TiNi6P (P4/mmm)

This crystal was modelled from TiNi6Sb (P4/mmm; itself a constructed crystal) by replacing Sb by P.

Method
Structure relaxed by r2SCAN in the program VASP. Relaxed separately: PBEsol (VASP) and the machine-learned potential MACE-MPA-0.

Computing times, on virtual CPUs of a shared AMD EPYC server
Method | k-points | One run
r2SCAN (VASP) | 10×10×5 | 4.4 min on 1 CPU
PBEsol (VASP) | 10×10×5 | 1.8 min on 1 CPU
MACE-MPA-0 | n/a | under 1 s on 1 CPU
One run is the wall time to compute the 8-atom cell from scratch, at fixed geometry with those k-points, plus any analysis of its bands, orbitals and charges, which differs between methods.

The properties listed below are for a state with no moment on Ni. The formation energy's elemental references include orthorhombic P. The density of states is a broadened average over interpolated bands, and can be 20% or more from the value at the Fermi level itself.

Structure
The crystal is tetragonal (P4/mmm). Its primitive cell in fractional coordinates:
a, b, c = 3.524, 3.524, 6.999 Å; α, β, γ = 90°, 90°, 90°
Ti 0 0 0
Ni 0.5 0.5 0
Ni 0.5 0.5 0.5
Ni 0 0.5 0.2604
Ni 0 0.5 0.7396
Ni 0.5 0 0.2604
Ni 0.5 0 0.7396
P 0 0 0.5

Stability
At 0 K, PBEsol finds no imaginary vibration at the zone centre, though MACE-MPA-0 finds it unstable, with imaginary vibration in a supercell of 32 atoms (down to 40i cm⁻¹).

Properties
Property | r2SCAN | PBEsol | MACE-MPA-0
Formation energy (eV/atom) | −0.354 | −0.426 | −0.362
Volume per atom (Å³) | 10.86 | 10.73 | 11.21
Bulk modulus (GPa) | n/a | n/a | 185
Density of states at E_F (states/eV per atom) | 0.53 | 0.54 | n/a
Highest phonon at Γ (cm⁻¹) | n/a | 309 | 283

It has no band gap in r2SCAN, and the states at the Fermi level are mainly Ni d.